Relaxed structures from a DFT study of an O vacancy in amorphous InGaZnO4

They can include metastable forms and reference structures, such as a clean host or a free molecule. Learned potentials proposed many of the starting structures, and made any amorphous part.

A periodic cell (Ga24In24O95Zn24), relaxed in r2SCAN:
167
Lattice="12.855 0 0 0 12.855 0 0 0 12.855" pbc="T T T"
O 5.801 7.387 0.137
O 11.33 8.644 0.22
In 2.167 7.589 0.519
O 8.421 7.356 0.578
O 2.644 9.736 0.808
O 0.84 3.833 1.007
O 0.206 11.127 1.014
In 7.9 11.547 0.992
Ga 5.746 0.765 1.107
Zn 11.266 10.446 1.147
Zn 7.944 3.374 1.154
Zn 4.182 10.988 1.227
In 5.157 5.79 1.329
Ga 6.702 8.52 1.364
Zn 0.724 0.308 1.499
Ga 10.256 1.068 1.474
In 11.699 4.115 1.485
Zn 12.652 7.403 1.514
Zn 2.546 2.973 1.57
O 11.333 6.081 1.614
O 9.858 2.892 1.733
O 4.32 1.701 1.901
Zn 9.542 6.602 1.938
O 6.666 4.569 2.023
O 6.067 12.063 2.036
O 6.973 1.899 2.102
O 3.521 6.904 2.075
O 5.198 9.527 2.106
O 2.579 12.073 2.083
O 11.83 0.621 2.286
O 9.07 12.805 2.368
O 7.789 9.854 2.459
O 3.755 4.258 2.58
In 1.479 10.402 2.705
O 1.558 1.673 2.848
O 6.347 7.115 2.864
O 10.567 10.493 2.995
In 5.503 3.065 3.13
O 0.37 8.53 3.114
In 3.278 0.631 3.446
O 8.987 5.175 3.373
Ga 3.046 5.676 3.434
O 9.942 7.819 3.434
Zn 4.598 8.182 3.459
Zn 7.882 0.901 3.61
O 11.808 3.797 3.605
Ga 9.14 9.434 3.607
Ga 7.163 5.631 3.746
O 1.267 6.038 3.722
In 6.128 10.814 3.668
Zn 10.858 12.351 3.789
Zn 9.865 3.16 3.88
O 2.796 9.302 3.922
Zn 11.839 9.408 4.092
O 0.036 11.188 4.184
In 0.013 1.893 4.269
Ga 1.709 7.838 4.362
O 4.312 11.96 4.533
Ga 0.081 4.922 4.588
O 10.863 1.397 4.66
O 4.415 1.988 4.681
O 8.243 2.474 4.697
O 6.057 4.431 4.686
O 3.536 6.892 4.777
In 9.939 6.33 4.895
O 6.988 12.496 4.891
O 5.513 9.336 4.994
O 8.377 9.708 5.242
O 1.044 3.535 5.301
O 7.83 6.581 5.429
Zn 3.724 10.267 5.376
O 11.898 6.068 5.535
O 0.816 0.653 5.786
O 11.1 8.877 5.77
O 9.993 11.917 5.752
In 5.269 0.441 5.884
Zn 4.769 3.664 5.919
Ga 0.582 11.716 5.853
Zn 8.102 11.488 6.102
O 1.29 8.051 6.151
In 6.999 8.443 6.218
O 2.153 10.986 6.392
Zn 10.457 0.9 6.502
In 7.75 2.793 6.641
O 9.657 4.895 6.551
Ga 10.616 10.413 6.623
O 3.451 4.743 6.712
Zn 12.346 7.684 6.694
Ga 1.877 3.804 6.948
In 3.809 6.833 6.937
O 5.698 2.262 7.002
Ga 8.097 5.732 7.16
O 3.85 9.116 7.211
Ga 1.987 9.389 7.246
O 12.249 11.115 7.199
O 5.844 6.998 7.286
O 8.646 1.058 7.438
Zn 11.397 5.181 7.535
O 7.106 10.378 7.556
Zn 0.762 1.138 7.708
O 11.727 1.77 7.689
O 0.575 4.827 7.737
O 2.394 2.258 7.821
O 4.66 12.615 7.753
O 7.432 4.271 8.1
O 8.301 7.334 8.054
O 9.79 10.085 8.224
O 11.553 7.028 8.267
In 5.116 10.607 8.292
In 4.316 1.842 8.606
O 2.69 6.989 8.74
O 1.136 9.353 8.823
Zn 6.595 7.205 9.08
In 9.967 8.039 9.136
O 0.941 12.589 9.124
Ga 11.364 2.615 9.246
Ga 8.231 10.636 9.18
Ga 8.499 1.038 9.268
In 12.447 10.686 9.256
O 11.275 4.448 9.394
In 1.099 5.856 9.427
Zn 2.713 12.024 9.554
O 3.718 10.474 9.788
O 6.837 1.616 9.862
O 4.736 3.493 9.87
O 9.701 2.217 9.958
O 6.46 11.139 9.995
O 8.982 12.232 9.998
In 2.814 8.654 10.068
In 6.8 3.809 10.159
O 5.335 8.22 10.172
O 3.877 0.67 10.329
O 8.358 9.119 10.315
O 11.277 9.223 10.339
O 12.718 2.047 10.37
O 6.668 5.905 10.575
O 1.906 4.405 10.712
Ga 0.37 0.319 10.89
Ga 11.138 5.452 10.939
O 11.83 11.968 10.864
In 5.852 0.015 10.994
O 12.672 6.537 10.989
O 9.766 6.684 10.982
Zn 6.408 9.476 11.126
Ga 3.609 3.93 11.261
Ga 5.024 6.789 11.429
O 1.063 9.239 11.431
Ga 12.344 8.3 11.519
O 1.949 11.998 11.497
Ga 10.136 12.301 11.481
O 3.211 7.318 11.59
Zn 9.738 2.814 11.814
In 0.671 3.208 11.917
O 8.104 3.937 12.048
Zn 8.116 6.009 11.958
Ga 2.979 0.717 12.106
O 11.329 4.018 12.153
O 4.631 5.081 12.242
In 9.32 8.868 12.206
O 3.092 2.574 12.418
O 10.168 0.993 12.487
O 0.984 1.112 12.546
O 7.08 0.325 12.638
Ga 1.442 10.611 12.574
O 7.245 9.772 12.795
O 9.742 11.002 12.774
O 4.452 12.619 12.767

A periodic cell (Ga24In24O95Zn24), relaxed in HSE06:
167
Lattice="12.855 0 0 0 12.855 0 0 0 12.855" pbc="T T T"
O 5.805 7.387 0.147
O 11.313 8.646 0.167
In 2.175 7.591 0.51
O 8.431 7.348 0.56
O 2.64 9.731 0.805
O 0.81 3.806 1.006
O 0.207 11.103 1.014
In 7.9 11.541 1.001
Ga 5.746 0.751 1.125
Zn 11.261 10.434 1.131
Zn 7.931 3.373 1.16
Zn 4.168 10.983 1.228
In 5.164 5.797 1.326
Ga 6.694 8.528 1.367
Zn 0.713 0.303 1.504
Ga 10.24 1.057 1.462
In 11.683 4.118 1.481
Zn 12.672 7.377 1.511
Zn 2.523 2.972 1.586
O 11.332 6.077 1.631
O 9.863 2.885 1.729
O 4.314 1.683 1.909
Zn 9.543 6.617 1.944
O 6.636 4.561 2.02
O 6.952 1.905 2.116
O 3.529 6.891 2.063
O 5.199 9.533 2.106
O 2.561 12.064 2.096
O 6.085 12.059 2.054
O 11.807 0.586 2.252
O 9.053 12.81 2.362
O 7.784 9.846 2.462
O 3.73 4.25 2.594
In 1.468 10.392 2.701
O 1.553 1.659 2.871
O 6.344 7.105 2.865
O 10.553 10.479 2.982
In 5.473 3.065 3.119
O 0.367 8.535 3.118
In 3.278 0.62 3.44
O 8.964 5.178 3.363
Ga 3.039 5.686 3.424
O 9.921 7.81 3.463
Zn 4.594 8.182 3.452
Zn 7.862 0.895 3.616
O 11.82 3.79 3.598
Ga 9.131 9.428 3.615
Ga 7.15 5.621 3.748
O 1.264 6.044 3.717
In 6.127 10.808 3.67
Zn 10.894 12.344 3.773
Zn 9.893 3.115 3.887
O 2.784 9.296 3.907
Zn 11.834 9.421 4.08
O 0.028 11.207 4.179
In 0.047 1.91 4.307
Ga 1.701 7.841 4.364
O 4.305 11.963 4.529
Ga 0.071 4.934 4.574
O 10.915 1.385 4.661
O 4.411 1.974 4.677
O 8.28 2.446 4.729
O 6.056 4.404 4.671
O 3.521 6.891 4.775
In 9.919 6.295 4.884
O 6.966 12.491 4.907
O 5.51 9.334 4.981
O 8.341 9.695 5.234
O 1.029 3.562 5.323
O 7.82 6.562 5.445
Zn 3.715 10.265 5.356
O 11.883 6.078 5.506
O 0.837 0.653 5.799
O 11.116 8.934 5.768
Ga 0.573 11.723 5.85
O 9.98 11.92 5.755
In 5.249 0.437 5.88
Zn 4.766 3.66 5.914
Zn 8.093 11.467 6.094
O 1.284 8.051 6.151
In 6.981 8.43 6.207
O 2.133 10.969 6.362
Zn 10.461 0.904 6.502
O 9.675 4.902 6.548
In 7.727 2.769 6.647
Ga 10.626 10.444 6.642
O 3.456 4.754 6.712
Zn 12.321 7.692 6.665
In 3.802 6.841 6.929
O 5.682 2.251 7.007
Ga 1.88 3.829 6.959
Ga 8.129 5.723 7.169
O 3.85 9.135 7.199
Ga 1.992 9.386 7.234
O 12.245 11.162 7.222
O 5.817 7.029 7.28
O 8.658 1.082 7.454
Zn 11.406 5.202 7.549
O 7.082 10.374 7.563
Zn 0.776 1.137 7.72
O 11.742 1.768 7.697
O 4.649 12.619 7.745
O 2.398 2.282 7.831
O 0.599 4.856 7.765
O 7.438 4.259 8.086
O 8.285 7.316 8.073
O 11.498 7.051 8.228
O 9.747 10.083 8.199
In 5.114 10.622 8.286
In 4.302 1.839 8.61
O 2.699 7.005 8.737
O 1.169 9.389 8.82
Zn 6.573 7.18 9.072
In 9.952 8.062 9.125
O 0.966 12.596 9.149
Ga 11.38 2.613 9.249
Ga 8.223 10.646 9.178
Ga 8.52 1.046 9.278
In 12.485 10.708 9.258
O 11.279 4.44 9.386
In 1.158 5.843 9.454
Zn 2.735 12.018 9.595
O 3.739 10.46 9.786
O 6.866 1.623 9.884
O 4.745 3.467 9.89
O 9.727 2.213 9.961
O 6.461 11.159 9.998
O 8.989 12.234 9.994
In 2.817 8.662 10.065
In 6.802 3.804 10.151
O 5.357 8.21 10.19
O 3.904 0.67 10.342
O 8.378 9.143 10.328
O 11.311 9.238 10.274
O 12.726 2.05 10.384
O 6.661 5.882 10.573
O 1.921 4.395 10.74
Ga 0.378 0.324 10.902
Ga 11.154 5.46 10.914
O 12.682 6.551 10.947
O 11.838 11.979 10.862
In 5.872 0.029 11.003
O 9.781 6.685 10.958
Zn 6.42 9.491 11.119
Ga 3.626 3.917 11.283
Ga 5.029 6.798 11.439
O 1.064 9.247 11.419
Ga 12.341 8.314 11.478
O 1.96 12 11.518
Ga 10.14 12.297 11.477
O 3.217 7.338 11.586
Zn 9.749 2.821 11.809
In 0.67 3.204 11.922
Zn 8.139 5.998 11.929
O 8.104 3.928 12.046
Ga 2.994 0.716 12.121
O 11.336 4.039 12.146
O 4.619 5.098 12.248
In 9.304 8.869 12.215
O 3.103 2.568 12.434
O 10.151 0.987 12.481
O 1.002 1.112 12.548
Ga 1.441 10.603 12.575
O 7.07 0.312 12.655
O 7.246 9.771 12.803
O 9.733 11.004 12.768
O 4.46 12.617 12.778

A periodic cell (Ga24In24O95Zn24), relaxed in r2SCAN:
167
Lattice="12.855 0 0 0 12.855 0 0 0 12.855" pbc="T T T"
O 4.5 12.562 0.008
O 11.029 8.667 0.099
O 5.248 7.618 0.162
In 2.829 7.859 0.355
O 8.175 7.272 0.503
O 0.808 7.543 0.589
O 2.559 9.874 0.646
O 0.116 11.128 1.029
In 7.944 11.58 0.989
Ga 5.769 0.744 1.139
Zn 7.938 3.441 1.143
O 0.803 3.762 1.06
Zn 11.193 10.364 1.143
Zn 4.056 11.056 1.232
Ga 6.52 8.605 1.267
In 5.062 5.805 1.358
O 11.194 6.098 1.447
Zn 0.777 0.356 1.534
Ga 10.324 1.124 1.547
In 11.662 4.141 1.481
Zn 2.571 2.931 1.591
O 9.855 2.94 1.736
Zn 9.422 6.662 1.898
O 4.353 1.659 1.99
O 6.976 1.974 2.009
O 6.603 4.62 1.966
O 3.379 6.923 2.111
Zn 12.566 7.164 2.119
O 5.144 9.694 2.109
O 7.925 9.679 2.117
O 2.497 12.092 2.164
O 6.34 12.19 2.221
O 11.911 0.705 2.369
O 9.151 12.841 2.389
O 3.698 4.295 2.575
O 6.177 7.184 2.732
In 1.33 10.423 2.689
O 1.602 1.732 2.931
O 10.531 10.496 2.99
In 5.533 3.103 3.133
O 8.85 5.29 3.282
O 0.217 8.59 3.284
Ga 2.846 5.65 3.405
O 9.968 7.819 3.448
Zn 4.481 8.237 3.412
In 3.284 0.638 3.53
Zn 7.823 0.912 3.514
Ga 9.084 9.417 3.513
O 11.724 3.885 3.609
O 1.028 6.055 3.65
Ga 7.063 5.785 3.692
In 6.179 10.832 3.763
Zn 10.912 12.358 3.822
Zn 9.797 3.156 3.892
O 2.7 9.338 3.852
O 12.849 11.223 4.214
In 0.002 1.932 4.288
Zn 11.707 9.544 4.296
Ga 1.629 7.892 4.393
O 8.114 2.514 4.592
O 5.975 4.596 4.629
O 4.374 12.001 4.574
O 10.842 1.524 4.673
O 4.467 2.026 4.697
Ga 12.79 4.943 4.684
O 3.301 6.881 4.731
In 9.747 6.317 4.914
O 5.317 9.273 4.918
O 7.974 9.999 4.858
O 7.045 12.603 4.943
O 7.697 6.909 5.273
Zn 3.679 10.303 5.329
O 0.875 3.591 5.466
O 11.684 5.974 5.73
O 0.859 0.651 5.772
O 10.326 11.95 5.767
In 5.367 0.526 5.906
Zn 4.856 3.633 5.91
O 10.764 9.015 5.892
Ga 0.572 11.72 5.887
Zn 8.39 11.742 5.933
O 0.996 8.106 6.097
O 9.08 4.809 6.28
In 6.87 8.684 6.271
O 2.174 10.952 6.364
Zn 10.575 0.958 6.507
O 3.433 4.682 6.482
In 7.899 2.965 6.607
Zn 12.058 7.82 6.665
In 3.863 6.692 6.81
O 5.816 2.33 7.019
Ga 1.908 3.837 7.026
Ga 7.667 5.848 6.995
Ga 10.603 10.493 7.025
Ga 1.87 9.337 7.147
O 5.92 6.771 7.221
O 3.658 8.808 7.195
O 12.422 10.959 7.271
O 8.786 1.214 7.41
O 8.725 10.704 7.535
Zn 0.896 1.109 7.707
O 11.868 1.744 7.706
Zn 11.791 5.302 7.674
O 4.737 12.699 7.771
O 2.474 2.284 7.852
O 0.842 4.99 7.963
O 8.259 7.382 7.984
In 5.525 10.703 8.028
O 7.366 4.355 8.174
O 11.548 7.119 8.329
In 4.415 1.857 8.622
O 3.146 6.643 8.768
O 1.387 9.236 8.882
O 10.674 9.912 8.987
Zn 6.629 7.113 9.059
O 1.135 12.548 9.1
Ga 8.599 1.092 9.227
Ga 11.438 2.578 9.242
In 9.881 7.87 9.191
O 11.281 4.407 9.295
In 12.689 10.55 9.404
Ga 8.724 10.741 9.362
In 3.368 8.611 9.509
Zn 2.928 11.96 9.503
O 4.132 10.533 9.629
In 1.477 5.969 9.715
O 6.928 1.604 9.839
O 6.805 11.245 9.792
O 4.785 3.46 9.949
O 9.777 2.257 9.976
In 6.855 3.793 10.128
O 5.442 8.179 10.131
O 9.252 12.382 10.053
O 8.494 9.133 10.327
O 4 0.649 10.382
O 12.798 2.018 10.367
O 6.628 5.903 10.643
Ga 0.53 0.303 10.825
Ga 11.204 5.395 10.849
O 1.966 4.322 10.863
O 12.671 6.534 10.927
O 9.777 6.559 10.912
Zn 6.396 9.644 10.881
O 11.987 11.967 10.921
In 5.973 12.844 10.931
O 3.103 7.355 11.242
O 0.384 9.502 11.295
Ga 3.672 3.834 11.353
Ga 4.994 6.758 11.355
O 2.046 11.931 11.452
Ga 10.333 12.392 11.564
Zn 9.773 2.814 11.829
Zn 8.175 5.921 11.913
In 0.647 3.154 11.968
O 8.13 3.908 12.026
Ga 3.066 0.658 12.129
O 11.38 4.006 12.108
Ga 12.534 7.987 12.091
O 4.522 5.162 12.281
In 9.068 8.924 12.348
O 1.103 1.067 12.541
O 3.246 2.497 12.531
Ga 1.219 10.632 12.459
O 7.086 0.303 12.631
O 10.335 1.067 12.56
O 7.067 9.831 12.646
O 9.719 11.072 12.744

A periodic cell (Ga24In24O95Zn24), relaxed in HSE06:
167
Lattice="12.855 0 0 0 12.855 0 0 0 12.855" pbc="T T T"
O 4.5 12.565 0.031
O 11.019 8.669 0.068
O 5.259 7.621 0.167
In 2.814 7.852 0.342
O 8.191 7.274 0.478
O 0.803 7.532 0.555
O 2.565 9.858 0.64
O 0.127 11.101 1.033
In 7.949 11.581 1
O 0.775 3.742 1.054
Zn 11.191 10.358 1.135
Ga 5.769 0.733 1.158
Zn 7.927 3.444 1.154
Zn 4.042 11.047 1.227
In 5.056 5.82 1.345
Ga 6.521 8.619 1.261
Zn 0.772 0.349 1.533
Ga 10.322 1.113 1.538
In 11.648 4.138 1.48
O 11.198 6.089 1.494
Zn 2.549 2.934 1.591
O 9.863 2.93 1.739
O 6.563 4.616 1.948
Zn 9.428 6.693 1.9
O 4.345 1.649 1.991
O 6.953 1.982 2.03
O 3.373 6.925 2.092
Zn 12.601 7.149 2.106
O 7.98 9.648 2.055
O 5.166 9.713 2.117
O 2.488 12.078 2.184
O 6.363 12.189 2.241
O 11.903 0.68 2.347
O 9.143 12.85 2.386
O 3.671 4.302 2.569
O 6.16 7.185 2.726
In 1.318 10.424 2.704
O 1.607 1.72 2.94
O 10.528 10.494 2.986
In 5.494 3.115 3.107
O 8.807 5.331 3.256
O 0.224 8.589 3.277
Ga 2.834 5.665 3.39
Zn 4.476 8.249 3.4
In 3.289 0.634 3.522
Zn 7.813 0.915 3.521
O 9.958 7.829 3.481
Ga 9.074 9.424 3.503
O 11.739 3.864 3.604
O 1.019 6.054 3.646
Ga 7.038 5.792 3.686
O 2.691 9.331 3.842
In 6.146 10.858 3.786
Zn 10.939 12.353 3.822
Zn 9.862 3.075 3.908
O 12.85 11.218 4.226
In 0.053 1.931 4.32
Zn 11.699 9.534 4.282
Ga 1.623 7.894 4.398
O 8.185 2.486 4.627
O 5.974 4.574 4.604
O 4.362 12.014 4.584
O 10.92 1.496 4.687
O 4.47 2.021 4.685
Ga 12.779 4.942 4.674
O 3.28 6.872 4.731
O 7.937 9.998 4.826
In 9.712 6.294 4.894
O 5.297 9.286 4.911
O 7.028 12.607 4.962
O 7.673 6.914 5.281
Zn 3.656 10.306 5.321
O 0.885 3.608 5.463
O 11.653 5.957 5.707
O 0.899 0.638 5.78
O 10.311 11.954 5.763
In 5.362 0.542 5.905
Zn 4.857 3.633 5.897
O 10.779 9.048 5.898
Ga 0.57 11.717 5.896
Zn 8.384 11.713 5.918
O 0.971 8.11 6.09
O 9.051 4.821 6.276
In 6.826 8.679 6.255
O 2.154 10.924 6.363
Zn 10.586 0.95 6.52
O 3.443 4.682 6.5
In 7.901 2.974 6.614
Zn 12.026 7.804 6.646
In 3.854 6.684 6.817
O 5.811 2.337 7.02
Ga 1.915 3.839 7.025
Ga 7.661 5.861 7.004
Ga 10.605 10.511 7.031
O 5.905 6.774 7.22
O 3.637 8.778 7.186
Ga 1.86 9.315 7.151
O 12.405 11.018 7.295
O 8.811 1.258 7.428
O 8.737 10.723 7.546
Zn 0.918 1.094 7.719
O 11.892 1.736 7.713
Zn 11.791 5.3 7.67
O 4.767 12.711 7.765
O 2.488 2.291 7.854
O 0.843 4.979 7.962
O 8.248 7.378 8.001
In 5.544 10.721 8.037
O 7.362 4.357 8.177
O 11.513 7.109 8.308
In 4.414 1.855 8.623
O 3.111 6.651 8.766
O 1.391 9.262 8.886
O 10.682 9.904 8.985
Zn 6.618 7.111 9.061
O 1.155 12.549 9.125
Ga 8.627 1.105 9.234
Ga 11.468 2.568 9.245
In 9.872 7.874 9.189
O 11.303 4.392 9.29
In 12.685 10.559 9.403
Ga 8.73 10.744 9.365
In 3.366 8.603 9.498
Zn 2.941 11.946 9.546
O 4.136 10.511 9.6
In 1.468 5.942 9.709
O 6.802 11.262 9.799
O 6.966 1.621 9.86
O 9.821 2.24 9.988
O 4.79 3.435 9.967
In 6.848 3.803 10.125
O 5.442 8.182 10.131
O 9.251 12.382 10.058
O 8.511 9.149 10.339
O 4.037 0.64 10.394
O 12.819 2.016 10.379
O 6.614 5.897 10.645
Ga 0.541 0.3 10.838
Ga 11.211 5.392 10.828
In 6.011 0.019 10.932
O 1.965 4.324 10.879
O 9.781 6.538 10.876
O 12.672 6.542 10.902
Zn 6.39 9.654 10.876
O 11.99 11.977 10.918
O 3.123 7.378 11.243
O 0.38 9.515 11.292
Ga 3.674 3.838 11.361
Ga 4.999 6.773 11.361
O 2.058 11.933 11.474
Ga 10.335 12.395 11.562
Zn 9.779 2.823 11.827
Zn 8.186 5.922 11.892
In 0.646 3.152 11.97
O 8.127 3.906 12.023
Ga 3.085 0.661 12.139
O 11.388 4.02 12.104
Ga 12.527 7.995 12.067
O 4.505 5.181 12.279
In 9.05 8.95 12.365
O 1.122 1.067 12.543
O 3.251 2.5 12.532
Ga 1.228 10.624 12.463
O 10.322 1.065 12.558
O 7.054 9.846 12.64
O 7.075 0.294 12.651
O 9.715 11.084 12.746
